Relaxed structures from a DFT study of a Si vacancy near the interface of HfO2 on Si(001)

They can include metastable forms and reference structures, such as a clean host or a free molecule. Learned potentials proposed many of the starting structures, and made any amorphous part.

A periodic cell (H4Hf39O90Si103, charge +2), relaxed in r2SCAN:
236
Lattice="10.8885 0 0 0 10.8885 0 -0.3885 -0.5417 31.6355" pbc="T T T"
O 6.509 9.596 0.011
O 1.342 9.363 0.182
O 1.202 4.166 0.316
Si 7.653 8.405 0.397
Si 0.167 10.487 0.402
Si 5.39 10.747 0.449
Si 2.413 3.085 0.547
Si 5.854 4.971 0.731
Si 10.868 5.202 0.652
Si 2.401 8.236 0.711
Si 7.472 3.181 0.761
Si 1.241 1.328 1.683
Si 9.337 9.49 1.715
Si 6.554 1.353 1.881
Si 9.317 4.041 1.946
Si 3.991 4.105 1.939
Si 6.714 6.804 1.905
Si 3.941 9.53 1.887
Si 1.132 6.763 1.982
Si 8.026 -0.01 3.133
Si 2.551 0.034 3.183
Si 10.735 2.611 3.153
Si 5.288 8.134 3.221
Si 10.622 8.167 3.224
Si 5.228 2.663 3.31
Si 2.594 5.455 3.261
Si 8.063 5.478 3.313
Si 1.206 4.034 4.526
Si 1.156 9.543 4.524
Si 6.663 9.516 4.535
Si 9.363 1.317 4.553
Si 6.639 4.074 4.586
Si 3.916 6.819 4.609
Si 3.877 1.32 4.656
Si 9.372 6.822 4.692
Si 5.302 -0.054 5.94
Si 10.698 -0.026 5.933
Si 8.01 2.694 5.916
Si 5.271 5.436 5.939
Si 10.769 5.394 5.933
Si 2.525 8.184 5.9
Si 2.514 2.716 5.962
Si 7.957 8.186 5.984
Si 6.644 1.329 7.293
Si 1.159 1.352 7.291
Si 3.946 4.075 7.315
Si 9.373 4.064 7.269
Si 1.208 6.831 7.304
Si 6.584 6.781 7.341
Si 3.876 9.492 7.3
Si 9.342 9.518 7.323
Si 2.546 0.007 8.618
Si 10.708 2.715 8.641
Si 2.485 5.368 8.606
Si 8.028 5.442 8.615
Si 7.977 -0.027 8.679
Si 5.279 2.679 8.66
Si 5.212 8.145 8.692
Si 10.697 8.146 8.667
Si 6.656 4.097 9.942
Si 3.89 1.33 10.012
Si 9.36 1.359 10.005
Si 9.356 6.768 10.028
Si 1.228 9.504 9.96
Si 6.58 9.483 10.049
Si 1.186 4.059 10.058
Si 2.608 8.161 11.305
Si -0.121 0.004 11.351
Si 5.234 -0.016 11.387
Si 2.552 2.68 11.395
Si 8.021 2.764 11.367
Si 5.363 5.372 11.405
Si 10.722 5.427 11.406
Si 7.956 8.103 11.365
Si 6.595 1.438 12.63
Si 9.369 9.505 12.586
Si 3.932 4.061 12.703
Si 1.303 6.763 12.673
Si 1.201 1.332 12.794
Si 9.375 4.071 12.794
Si 6.626 6.761 12.802
Si 3.905 9.473 12.762
Si 8.002 0.054 13.823
Si -0.154 8.166 13.929
Si 5.3 2.716 14.128
Si 2.662 5.429 14.1
Si 2.549 -0.032 14.178
Si -0.12 2.735 14.174
Si 8.007 5.371 14.207
Si 5.221 8.095 14.153
Si 6.689 9.604 15.152
Si 9.248 1.336 15.31
Si 9.492 6.786 15.379
Si 1.135 9.427 15.425
Si 3.974 1.317 15.532
Si 1.316 4.103 15.503
Si 6.603 4.043 15.606
Si 3.928 6.736 15.644
Si 8.118 8.351 16.434
Si 10.332 -0.281 16.563
Si 5.555 -0.005 16.747
Si 0.341 5.869 16.715
Si 1.987 7.628 16.666
Si 7.688 2.305 16.799
Si 2.906 2.96 16.875
Si 5.14 5.21 17.11
O 9.188 9.486 17.179
O 6.639 1.12 17.309
O 6.991 7.637 17.312
O 4.027 4.018 17.523
O 4.991 9.901 17.935
O 10.595 0.423 18.016
H 8.376 2.858 17.989
H 2.175 8.058 18.068
O 2.33 2.294 18.237
O -0.025 5.409 18.209
O 5.724 5.759 18.528
Hf 5.983 7.995 19.047
Hf 9.238 10.232 19.316
O 7.729 8.979 19.387
Hf 1.008 1.399 19.474
O 1.675 10.29 19.533
O 3.915 7.886 19.565
Hf 3.679 10 19.707
O 10.58 2.837 19.776
O 8.581 6.143 19.837
O 8.092 0.901 19.87
O 4.348 1.058 19.92
O 5.994 3.017 20.019
Hf 10.117 4.855 19.975
Hf 3.97 3.164 20.251
O 10.124 8.738 20.298
O 2.497 4.549 20.484
Hf 6.844 4.947 20.462
O 5.502 9.711 20.6
O 8.52 3.775 20.674
O 6.527 7.124 20.745
O 10.493 0.375 20.781
Hf 6.26 0.874 20.774
O 2.108 1.97 21.067
O 4.829 5.053 21.066
Hf 3.343 6.612 21.139
Hf 8.397 7.85 21.172
Hf 9.215 2.003 21.391
O 0.358 5.281 21.538
Hf 0.866 9.574 21.479
O 1.531 7.644 21.578
O 2.958 10.069 21.63
O 7.635 9.902 21.872
O 7.309 1.934 22.18
O 4.082 2.862 22.261
Hf 1.663 3.813 22.289
O 4.427 7.669 22.322
O 9.146 6.35 22.408
O 6.914 4.939 22.503
O 5.25 0.446 22.639
O -0.214 2.825 22.556
Hf 3.205 0.856 22.759
O 10.191 8.739 22.843
Hf 5.708 9.107 22.754
O 3.045 5.432 22.933
Hf 0.167 6.768 23
Hf 5.032 4.528 23.24
O 7.43 7.971 23.241
O 1.084 -0.247 23.263
O 9.233 0.775 23.39
O 2.047 2.26 23.68
Hf 8.63 9.762 23.716
Hf 7.848 6.017 24.02
Hf 0.218 1.48 24.093
Hf 6.791 1.494 24.095
O 0.869 5.042 24.056
O 1.641 7.73 24.348
O 6.02 3.262 24.428
O 6.688 10.359 24.437
O 3.307 -0.261 24.498
O 5.736 6.001 24.513
O 9.939 6.662 24.836
O 4.981 8.59 24.751
Hf 2.625 5.991 24.948
O 3.676 4.238 25.089
O 8.554 4.426 25.209
Hf 1.664 9.576 25.269
O 0.259 2.861 25.546
O 5.126 1.341 25.573
O 8.888 9.621 25.703
O 0.735 0.399 25.801
O 8.009 1.519 25.759
Hf 10.52 4.802 25.765
O 7.657 7.048 25.847
Hf 4.804 10.277 25.887
Hf 5.679 7.256 26.101
Hf 4.386 2.994 26.409
O 1.414 5.649 26.542
O 3.663 6.828 26.494
Hf 9.416 7.773 26.572
Hf 7.795 3.3 26.835
O 0.365 8.703 26.752
O 3.073 9.476 26.786
O 5.932 4.202 26.905
O 6.245 9.206 27.048
Hf 8.024 -0.12 27.301
O 2.513 2.701 27.348
Hf 0.486 1.829 27.366
O 9.773 3.381 27.358
O 9.9 5.99 27.51
O 4.5 0.338 27.931
O 9.832 0.493 27.872
O 7.099 1.713 28.004
Hf 2.313 6.66 28.11
O 6.118 6.743 28.122
O 8.9 8.896 28.219
O 1.442 0.219 28.561
O 7.826 4.334 28.744
O 3.67 5.307 28.703
Hf -0.061 9.719 28.69
O 4.734 2.965 28.781
Hf 3.133 9.925 28.783
Hf 5.856 4.898 28.883
Hf 10.08 4.623 29.017
O 1.664 8.458 29.012
O 0.531 2.977 29.101
O 6.958 -0.424 29.189
Hf 2.508 3.629 29.157
O 1.192 5.368 29.189
Hf 6.409 8.496 29.162
Hf 5.641 1.173 29.265
O 4.44 8.514 29.302
O 7.508 7.384 30.514
O 10.209 10.238 30.529
O 4.481 0.037 30.696
O 2.78 2.448 30.757
O 5.38 4.867 30.82
H 7.318 2.288 30.932
O 9.765 5.115 30.925
H 2.673 6.995 31.211

A periodic cell (H4Hf39O90Si103, charge +2), relaxed in r2SCAN:
236
Lattice="10.8885 0 0 0 10.8885 0 -0.3885 -0.5417 31.6355" pbc="T T T"
O 6.572 9.639 0.06
O 1.391 9.386 0.162
O 1.215 4.171 0.345
Si 7.684 8.421 0.412
Si 0.194 10.485 0.395
Si 5.468 10.795 0.512
Si 2.424 3.083 0.567
Si 5.874 4.976 0.725
Si -0.006 5.215 0.665
Si 2.452 8.254 0.683
Si 7.503 3.196 0.766
Si 1.253 1.322 1.691
Si 9.382 9.495 1.728
Si 6.624 1.385 1.94
Si 4.028 4.108 1.941
Si 6.725 6.811 1.9
Si 3.981 9.54 1.882
Si 9.33 4.057 1.968
Si 1.181 6.788 1.965
Si 2.588 0.031 3.181
Si 8.084 -0.001 3.16
Si 10.756 2.619 3.157
Si 5.318 8.15 3.229
Si 10.675 8.18 3.227
Si 5.266 2.687 3.334
Si 2.622 5.461 3.253
Si 8.072 5.508 3.32
Si 1.228 4.037 4.514
Si 6.704 9.531 4.541
Si 3.908 1.326 4.638
Si 9.41 1.332 4.582
Si 6.672 4.093 4.627
Si 3.938 6.822 4.611
Si 1.193 9.562 4.554
Si 9.412 6.834 4.669
Si 5.326 -0.028 5.928
Si 2.544 2.709 5.937
Si 10.788 5.406 5.911
Si 2.569 8.19 5.919
Si 10.731 0.004 5.976
Si 8.057 2.697 5.952
Si 5.291 5.467 5.967
Si 8.018 8.193 5.963
Si 6.672 1.341 7.305
Si 1.224 1.387 7.343
Si 3.933 4.02 7.304
Si 9.429 4.101 7.311
Si 1.188 6.797 7.292
Si 6.657 6.822 7.306
Si 3.941 9.515 7.282
Si 9.378 9.528 7.338
Si 2.717 5.562 8.542
Si 2.576 -0.024 8.631
Si 8.021 5.442 8.622
Si 5.281 8.16 8.646
Si 8.017 -0.005 8.689
Si 5.309 2.692 8.675
Si 10.736 2.726 8.696
Si 10.728 8.146 8.677
Si 3.876 1.355 9.998
Si 9.393 1.376 10.05
Si 6.679 4.09 9.984
Si 9.389 6.738 10.012
Si 1.227 9.513 9.996
Si 6.618 9.51 10.03
Si 3.961 6.794 10.076
Si -0.128 -0.017 11.35
Si 5.22 -0.025 11.409
Si 2.516 2.669 11.398
Si 8.015 2.748 11.359
Si 5.319 5.388 11.384
Si 10.732 5.36 11.382
Si 7.953 8.079 11.38
Si 2.558 8.157 11.373
Si 6.58 1.425 12.635
Si 9.354 9.484 12.592
Si 3.907 4.042 12.696
Si 1.259 6.716 12.688
Si 1.174 1.33 12.793
Si 9.381 4.043 12.785
Si 6.626 6.724 12.815
Si 3.878 9.482 12.796
Si 7.983 0.035 13.826
Si 10.671 8.1 13.936
Si 5.248 2.677 14.124
Si 2.643 5.403 14.109
Si 5.212 8.077 14.15
Si 2.537 -0.04 14.193
Si -0.138 2.718 14.186
Si 7.995 5.364 14.208
Si 6.665 9.587 15.153
Si 9.226 1.317 15.316
Si 9.457 6.752 15.415
Si 1.099 9.392 15.4
Si 1.297 4.085 15.515
Si 3.944 1.297 15.554
Si 6.571 4.015 15.589
Si 3.914 6.723 15.643
Si 8.086 8.329 16.442
Si 10.308 10.58 16.555
Si 0.331 5.86 16.729
Si 1.976 7.618 16.66
Si 5.53 -0.029 16.754
Si 7.654 2.286 16.794
Si 2.889 2.948 16.891
Si 5.126 5.196 17.105
O 9.159 9.467 17.18
O 6.611 1.099 17.314
O 6.943 7.631 17.312
O 4.012 4.008 17.529
O 4.966 9.878 17.942
O 10.58 0.396 18.008
H 8.336 2.853 17.982
H 2.16 8.076 18.053
O -0.025 5.397 18.225
O 2.325 2.29 18.264
O 5.712 5.739 18.526
Hf 5.951 7.977 19.051
Hf 9.213 10.21 19.307
O 7.702 8.959 19.388
Hf 0.979 1.377 19.47
O 1.645 10.267 19.532
O 3.882 7.859 19.563
Hf 3.646 9.974 19.706
O 10.551 2.815 19.768
O 8.555 6.126 19.83
O 8.066 0.877 19.863
O 4.316 1.03 19.924
O 5.961 2.993 20.011
Hf 10.089 4.835 19.973
Hf 3.937 3.139 20.237
O 10.097 8.716 20.29
O 2.463 4.524 20.482
Hf 6.812 4.926 20.45
O 5.469 9.683 20.598
O 8.488 3.754 20.663
O 6.5 7.104 20.747
O 10.465 0.354 20.776
Hf 6.232 0.848 20.767
O 2.074 1.942 21.067
O 4.796 5.03 21.054
Hf 3.308 6.583 21.131
Hf 8.371 7.827 21.168
Hf 9.184 1.983 21.381
O 0.326 5.256 21.537
Hf 0.833 9.549 21.473
O 1.497 7.619 21.573
O 2.925 10.046 21.63
O 7.595 9.885 21.873
O 7.28 1.915 22.166
O 4.049 2.84 22.253
Hf 1.633 3.786 22.285
O 4.392 7.642 22.314
O 9.112 6.325 22.404
O 6.881 4.925 22.491
O 5.224 0.425 22.633
O -0.246 2.799 22.55
Hf 3.182 0.84 22.748
Hf 5.673 9.078 22.746
O 10.149 8.713 22.832
O 3.015 5.404 22.928
Hf 0.133 6.742 22.996
Hf 5.005 4.504 23.232
O 7.398 7.951 23.243
O 1.043 -0.285 23.268
O 9.195 0.754 23.385
O 2.013 2.231 23.675
Hf 8.596 9.739 23.71
O 0.835 5.015 24.049
Hf 7.809 5.996 24.014
Hf 0.184 1.454 24.088
Hf 6.768 1.478 24.082
O 1.609 7.699 24.339
O 6.016 3.249 24.407
O 6.646 10.342 24.445
O 3.278 -0.279 24.487
O 5.696 5.982 24.507
O 4.947 8.564 24.741
O 9.903 6.639 24.83
Hf 2.596 5.958 24.938
O 3.647 4.204 25.086
O 8.521 4.406 25.195
Hf 1.628 9.554 25.24
O 0.218 2.835 25.538
O 5.095 1.336 25.56
O 7.982 1.503 25.75
O 8.851 9.597 25.695
O 0.708 0.378 25.796
Hf 10.481 4.775 25.756
O 7.617 7.015 25.854
Hf 4.793 10.264 25.86
Hf 5.639 7.236 26.101
Hf 4.342 2.967 26.424
O 1.378 5.605 26.527
O 3.625 6.793 26.493
Hf 9.382 7.75 26.563
O 0.33 8.683 26.731
O 3.055 9.431 26.75
Hf 7.752 3.289 26.823
O 5.89 4.191 26.893
O 6.208 9.188 27.04
Hf 7.991 -0.125 27.285
O 2.466 2.678 27.35
Hf 0.448 1.809 27.359
O 9.733 3.36 27.351
O 9.873 5.97 27.505
O 4.46 0.327 27.919
O 9.801 0.467 27.867
O 7.077 1.712 27.993
Hf 2.249 6.611 28.091
O 6.052 6.745 28.137
O 8.868 8.871 28.214
O 1.41 0.192 28.548
O 7.789 4.335 28.731
O 3.62 5.286 28.71
Hf -0.101 9.694 28.681
Hf 3.085 9.886 28.706
O 4.692 2.951 28.763
Hf 5.81 4.887 28.872
Hf 10.028 4.596 29.016
O 1.635 8.416 28.977
O 0.483 2.946 29.105
O 6.946 -0.426 29.159
Hf 2.46 3.602 29.163
O 1.142 5.332 29.186
Hf 6.404 8.499 29.166
Hf 5.609 1.16 29.256
O 4.451 8.606 29.381
O 7.51 7.4 30.524
O 10.204 10.214 30.527
O 4.603 0.158 30.798
O 2.756 2.435 30.761
O 5.376 4.852 30.81
H 7.359 2.282 30.946
O 9.76 5.09 30.934
H 2.709 7.011 31.176

A periodic cell (H4Hf39O90Si103, net moment 2 μB), relaxed in r2SCAN:
236
Lattice="10.8885 0 0 0 10.8885 0 -0.3885 -0.5417 31.6355" pbc="T T T"
O 1.337 9.345 0.153
O 1.184 4.136 0.279
Si 7.647 8.386 0.379
Si 0.168 10.474 0.395
Si 5.368 10.718 0.428
Si 2.407 3.069 0.539
Si 10.866 5.185 0.649
Si 7.447 3.179 0.732
Si 5.834 4.975 0.717
Si 2.403 8.221 0.687
Si 1.239 1.305 1.675
Si 9.334 9.477 1.695
Si 6.541 1.34 1.849
Si 9.298 4.023 1.927
Si 3.978 4.106 1.92
Si 6.71 6.795 1.891
Si 3.936 9.513 1.879
Si 1.146 6.745 1.959
Si 8.02 -0.02 3.113
Si 10.719 2.588 3.132
Si 2.555 0.02 3.187
Si 5.3 8.135 3.214
Si 10.637 8.147 3.2
Si 5.218 2.664 3.286
Si 2.59 5.44 3.266
Si 8.052 5.468 3.308
Si 9.356 1.296 4.548
Si 1.181 4 4.502
Si 1.163 9.512 4.526
Si 6.675 9.52 4.534
Si 3.876 1.335 4.642
Si 6.616 4.064 4.592
Si 3.93 6.818 4.594
Si 9.4 6.801 4.662
Si 5.288 -0.036 5.925
Si 10.709 -0.047 5.929
Si 8.002 2.689 5.914
Si 10.788 5.378 5.931
Si 2.536 8.141 5.924
Si 2.51 2.729 5.967
Si 5.239 5.433 5.967
Si 7.999 8.162 5.95
Si 1.166 1.33 7.289
Si 6.607 1.364 7.293
Si 9.377 4.045 7.267
Si 3.743 4.216 7.334
Si 1.362 6.62 7.3
Si 6.635 6.795 7.289
Si 3.915 9.493 7.273
Si 9.394 9.465 7.32
Si 2.556 -0.027 8.614
Si 10.72 2.7 8.65
Si 8.019 5.423 8.607
Si 5.251 8.123 8.644
Si 7.992 -0.032 8.684
Si 5.183 2.781 8.661
Si -0.075 8.031 8.658
Si 3.882 1.328 10.003
Si 9.367 1.346 10.009
Si 1.176 4.015 10.04
Si 6.653 4.088 9.971
Si 9.374 6.739 10.014
Si 3.945 6.772 10.029
Si 1.228 9.485 9.982
Si 6.602 9.48 10.013
Si -0.126 -0.02 11.326
Si 8.016 2.745 11.334
Si 7.955 8.08 11.346
Si 5.231 -0.038 11.367
Si 2.542 2.673 11.393
Si 5.298 5.398 11.368
Si 10.739 5.397 11.394
Si 2.573 8.13 11.353
Si 6.583 1.422 12.62
Si 9.358 9.486 12.578
Si 3.94 4.028 12.72
Si 1.248 6.762 12.719
Si 1.196 1.311 12.79
Si 9.368 4.052 12.784
Si 6.629 6.724 12.798
Si 3.887 9.478 12.779
Si 7.991 0.038 13.802
Si 10.694 8.141 13.952
Si 5.274 2.69 14.13
Si 2.65 5.407 14.094
Si 5.225 8.08 14.133
Si 2.547 -0.04 14.19
Si -0.125 2.717 14.161
Si 8 5.363 14.201
Si 6.686 9.589 15.148
Si 9.242 1.313 15.296
Si 9.472 6.76 15.406
Si 1.123 9.411 15.427
Si 1.313 4.084 15.512
Si 3.964 1.298 15.562
Si 6.599 4.017 15.604
Si 3.928 6.72 15.634
Si 8.116 8.337 16.429
Si 10.33 10.595 16.553
Si 5.556 -0.02 16.746
Si 0.341 5.86 16.714
Si 1.987 7.612 16.657
Si 7.686 2.286 16.785
Si 2.914 2.958 16.889
Si 5.146 5.199 17.102
O 9.182 9.48 17.196
O 6.641 1.1 17.327
O 6.982 7.645 17.326
O 4.032 4.015 17.57
O 10.588 0.424 18.016
H 8.387 2.83 17.974
O 5.005 9.885 17.959
H 2.166 8.045 18.061
O -0.016 5.412 18.225
O 2.352 2.32 18.287
O 5.735 5.754 18.53
Hf 5.972 7.998 19.028
Hf 9.225 10.23 19.301
O 7.713 8.983 19.401
Hf 0.991 1.396 19.457
O 1.669 10.292 19.537
O 3.906 7.887 19.573
Hf 3.673 9.997 19.699
O 10.571 2.838 19.781
O 8.575 6.151 19.842
O 8.082 0.898 19.877
O 4.327 1.06 19.926
O 5.97 3.013 20.024
Hf 10.111 4.859 19.967
Hf 3.937 3.168 20.197
O 10.11 8.744 20.3
Hf 6.825 4.956 20.437
O 2.477 4.557 20.479
O 5.485 9.725 20.618
O 8.5 3.776 20.652
O 6.514 7.128 20.741
O 10.483 0.377 20.779
Hf 6.244 0.895 20.767
O 4.811 5.06 21.047
O 2.083 1.968 21.066
Hf 3.334 6.617 21.131
Hf 8.379 7.85 21.166
Hf 9.206 2.01 21.377
O 0.345 5.28 21.541
Hf 0.856 9.581 21.473
O 1.519 7.647 21.574
O 2.949 10.071 21.63
O 7.621 9.903 21.882
O 7.306 1.943 22.177
O 4.046 2.881 22.234
Hf 1.661 3.811 22.28
O 4.417 7.669 22.325
O 9.138 6.354 22.412
O 6.899 4.948 22.488
O 5.242 0.472 22.64
O -0.226 2.828 22.555
Hf 3.197 0.871 22.739
Hf 5.696 9.116 22.747
O 10.184 8.742 22.848
O 3.034 5.436 22.929
Hf 0.16 6.77 22.996
Hf 5.017 4.531 23.216
O 7.415 7.968 23.241
O 1.074 -0.242 23.259
O 9.22 0.775 23.394
O 2.039 2.263 23.679
Hf 8.62 9.761 23.712
Hf 7.835 6.014 24.012
Hf 0.208 1.484 24.086
Hf 6.786 1.494 24.089
O 0.864 5.046 24.057
O 1.639 7.735 24.342
O 5.993 3.255 24.398
O 6.674 10.361 24.431
O 3.304 -0.248 24.489
O 5.726 5.998 24.509
O 9.936 6.662 24.836
O 4.969 8.595 24.75
Hf 2.62 5.997 24.945
O 3.666 4.243 25.087
O 8.548 4.426 25.208
Hf 1.662 9.583 25.262
O 0.252 2.865 25.539
O 5.13 1.344 25.587
O 8.868 9.622 25.701
O 0.729 0.405 25.794
O 7.999 1.52 25.76
Hf 10.517 4.809 25.765
O 7.653 7.049 25.838
Hf 4.791 10.281 25.889
Hf 5.676 7.261 26.094
Hf 4.383 2.999 26.406
O 1.413 5.662 26.544
O 3.662 6.836 26.487
Hf 9.413 7.777 26.568
O 0.354 8.712 26.731
Hf 7.799 3.295 26.842
O 3.061 9.492 26.783
O 5.939 4.194 26.893
O 6.236 9.206 27.046
Hf 8.015 -0.128 27.305
O 2.512 2.699 27.342
Hf 0.483 1.831 27.359
O 9.776 3.387 27.355
O 9.896 5.997 27.508
O 4.5 0.332 27.936
O 9.825 0.5 27.864
O 7.101 1.707 28.013
Hf 2.333 6.672 28.115
O 6.121 6.739 28.11
O 8.901 8.903 28.213
O 1.439 0.225 28.55
O 7.828 4.331 28.739
O 3.677 5.296 28.679
Hf -0.064 9.725 28.688
O 4.737 2.958 28.768
Hf 3.13 9.936 28.801
Hf 5.86 4.896 28.879
Hf 10.091 4.63 29.018
O 1.65 8.467 28.997
O 0.533 2.981 29.091
O 6.945 -0.436 29.187
Hf 2.509 3.626 29.155
O 1.202 5.373 29.183
O 4.395 8.46 29.249
Hf 6.377 8.487 29.173
Hf 5.642 1.172 29.275
O 7.499 7.365 30.488
O 10.214 10.238 30.516
O 4.442 -0.017 30.652
O 2.778 2.434 30.739
O 5.368 4.873 30.798
H 7.267 2.293 30.889
O 9.769 5.113 30.915
H 2.678 7.003 31.172
O 6.098 9.026 31.587

A periodic cell (H4Hf39O90Si103), relaxed in r2SCAN:
236
Lattice="10.8885 0 0 0 10.8885 0 -0.3885 -0.5417 31.6355" pbc="T T T"
O 1.354 9.335 0.195
O 1.201 4.124 0.286
Si 7.625 8.373 0.401
Si 0.186 10.469 0.418
Si 5.352 10.698 0.472
Si 2.427 3.063 0.555
Si 5.824 4.969 0.735
Si 0.007 5.183 0.666
Si 7.439 3.172 0.766
Si 2.428 8.241 0.77
Si 1.266 1.305 1.7
Si 9.331 9.467 1.688
Si 6.513 1.34 1.881
Si 9.311 4.026 1.937
Si 6.674 6.79 1.917
Si 3.981 4.1 1.952
Si 1.178 6.728 2.006
Si 3.941 9.515 2.012
Si 8.003 -0.041 3.105
Si 10.741 2.589 3.143
Si 10.646 8.15 3.194
Si 2.569 0.089 3.282
Si 5.209 2.671 3.339
Si 2.606 5.412 3.333
Si 8.044 5.475 3.298
Si 5.271 8.044 3.333
Si 9.385 1.263 4.511
Si 1.19 9.498 4.527
Si 6.645 9.521 4.542
Si 1.18 4.002 4.569
Si 6.652 4.052 4.61
Si 9.363 6.828 4.633
Si 3.837 1.478 4.798
Si 3.96 6.631 4.797
Si 10.712 -0.07 5.908
Si 5.272 -0.009 5.924
Si 8.062 2.658 5.864
Si 10.717 5.41 5.889
Si 2.547 8.122 5.926
Si 7.984 8.181 5.938
Si 2.47 2.911 6.216
Si 5.34 5.18 6.221
Si 6.659 1.366 7.242
Si 1.135 1.326 7.276
Si 9.376 4.041 7.253
Si 1.196 6.726 7.262
Si 6.675 6.778 7.284
Si 3.916 9.493 7.263
Si 9.356 9.498 7.296
Si 5.33 2.953 8.402
Si 2.518 5.146 8.431
Si 2.57 0.006 8.583
Si 10.666 2.654 8.642
Si 8.075 5.454 8.611
Si 5.246 8.089 8.607
Si 10.743 8.13 8.648
Si 7.969 -0.036 8.661
Si 3.93 1.481 9.817
Si 6.699 4.105 9.927
Si 3.903 6.604 9.851
Si 9.338 1.313 10.009
Si 1.156 4.005 9.979
Si 9.391 6.779 10.015
Si 1.251 9.503 9.95
Si 6.574 9.474 9.979
Si 2.581 8.062 11.246
Si -0.117 -0.031 11.311
Si 5.219 0.037 11.255
Si 2.557 2.674 11.327
Si 8.012 2.733 11.319
Si 5.305 5.381 11.315
Si 7.941 8.096 11.33
Si 10.741 5.409 11.372
Si 6.572 1.421 12.591
Si 9.358 9.485 12.559
Si 1.214 1.314 12.741
Si 3.943 4.021 12.677
Si 9.373 4.051 12.75
Si 1.264 6.757 12.684
Si 3.889 9.476 12.655
Si 6.617 6.723 12.754
Si 7.988 0.04 13.777
Si 10.698 8.133 13.92
Si 2.552 -0.065 14.122
Si -0.111 2.715 14.124
Si 5.266 2.684 14.101
Si 2.662 5.402 14.059
Si 5.223 8.101 14.07
Si 7.996 5.364 14.159
Si 6.686 9.584 15.118
Si 9.25 1.314 15.266
Si 9.474 6.754 15.374
Si 1.125 9.41 15.389
Si 3.962 1.276 15.522
Si 1.321 4.083 15.48
Si 6.598 4.015 15.568
Si 3.933 6.728 15.588
Si 8.12 8.334 16.402
Si 10.333 10.594 16.531
Si 1.991 7.61 16.621
Si 5.558 -0.028 16.723
Si 0.343 5.854 16.689
Si 7.688 2.286 16.751
Si 2.915 2.945 16.857
Si 5.151 5.201 17.071
O 9.184 9.478 17.172
O 6.644 1.099 17.29
O 6.992 7.645 17.308
O 4.036 4.01 17.518
H 8.384 2.829 17.945
O 5.015 9.885 17.946
O 10.598 0.413 17.997
H 2.186 8.042 18.024
O -0.012 5.406 18.202
O 2.356 2.311 18.258
O 5.732 5.749 18.505
Hf 5.983 7.989 19.014
Hf 9.235 10.222 19.289
Hf 1.005 1.39 19.443
O 7.723 8.974 19.393
O 1.682 10.288 19.53
O 3.916 7.884 19.567
Hf 3.688 9.995 19.694
O 10.582 2.83 19.769
O 8.589 6.141 19.841
O 8.089 0.887 19.87
O 4.34 1.057 19.92
O 5.982 3.009 20.027
Hf 10.126 4.851 19.952
Hf 3.949 3.163 20.203
O 10.118 8.74 20.297
Hf 6.838 4.948 20.438
O 2.487 4.555 20.474
O 8.515 3.769 20.646
O 5.497 9.722 20.615
O 6.524 7.117 20.726
O 10.493 0.371 20.767
Hf 6.254 0.888 20.77
O 4.823 5.055 21.045
O 2.093 1.966 21.054
Hf 3.347 6.615 21.13
Hf 8.386 7.845 21.164
Hf 9.218 2.002 21.37
O 0.35 5.274 21.535
Hf 0.866 9.578 21.47
O 1.529 7.642 21.573
O 2.959 10.066 21.625
O 7.633 9.891 21.882
O 7.322 1.931 22.181
O 4.051 2.878 22.232
Hf 1.668 3.807 22.275
O 4.432 7.664 22.324
O 9.147 6.352 22.416
O 6.91 4.937 22.489
O 5.249 0.468 22.641
O -0.217 2.818 22.55
Hf 3.203 0.861 22.742
Hf 5.708 9.114 22.752
O 3.042 5.433 22.927
O 10.2 8.739 22.85
Hf 0.17 6.764 22.996
Hf 5.024 4.528 23.217
O 7.422 7.958 23.239
O 1.089 -0.239 23.252
O 9.232 0.765 23.403
O 2.047 2.261 23.675
Hf 8.631 9.75 23.718
Hf 7.85 6.005 24.017
Hf 0.218 1.479 24.088
Hf 6.802 1.484 24.098
O 0.872 5.04 24.058
O 1.65 7.731 24.343
O 5.978 3.234 24.395
O 6.687 10.353 24.425
O 3.317 -0.251 24.495
O 5.744 5.986 24.513
O 9.948 6.655 24.841
O 4.983 8.588 24.757
Hf 2.627 5.991 24.949
O 3.677 4.242 25.09
O 8.556 4.415 25.224
Hf 1.672 9.576 25.271
O 0.264 2.86 25.543
O 5.153 1.327 25.616
O 8.872 9.614 25.711
O 0.74 0.4 25.794
O 8.006 1.511 25.777
Hf 10.53 4.803 25.773
O 7.668 7.045 25.839
Hf 4.794 10.268 25.906
Hf 5.692 7.25 26.098
Hf 4.404 2.996 26.405
O 3.677 6.831 26.487
O 1.426 5.661 26.552
Hf 9.426 7.77 26.576
O 0.364 8.709 26.732
O 3.065 9.488 26.794
Hf 7.823 3.278 26.87
O 5.965 4.176 26.904
O 6.242 9.191 27.057
Hf 8.026 -0.143 27.325
O 2.533 2.688 27.347
Hf 0.502 1.824 27.365
O 9.801 3.384 27.369
O 9.911 5.992 27.521
O 9.838 0.495 27.872
O 4.513 0.306 27.966
O 7.115 1.688 28.042
Hf 2.364 6.668 28.124
O 6.14 6.72 28.113
O 8.918 8.896 28.224
O 1.453 0.217 28.553
O 3.703 5.279 28.673
Hf -0.052 9.718 28.698
O 4.757 2.939 28.779
O 7.848 4.315 28.761
Hf 3.135 9.925 28.828
Hf 5.878 4.878 28.895
Hf 10.123 4.628 29.034
O 1.652 8.456 29.01
O 0.559 2.974 29.099
O 6.947 -0.462 29.208
Hf 2.536 3.613 29.164
O 1.233 5.367 29.192
O 4.378 8.412 29.235
Hf 6.36 8.464 29.184
Hf 5.653 1.151 29.302
O 7.464 7.343 30.509
O 10.253 10.235 30.532
O 4.419 -0.066 30.676
O 2.803 2.429 30.757
O 5.366 4.852 30.809
H 7.243 2.266 30.922
O 9.81 5.126 30.93
H 2.758 7.055 31.267
O 6.078 9.012 31.615
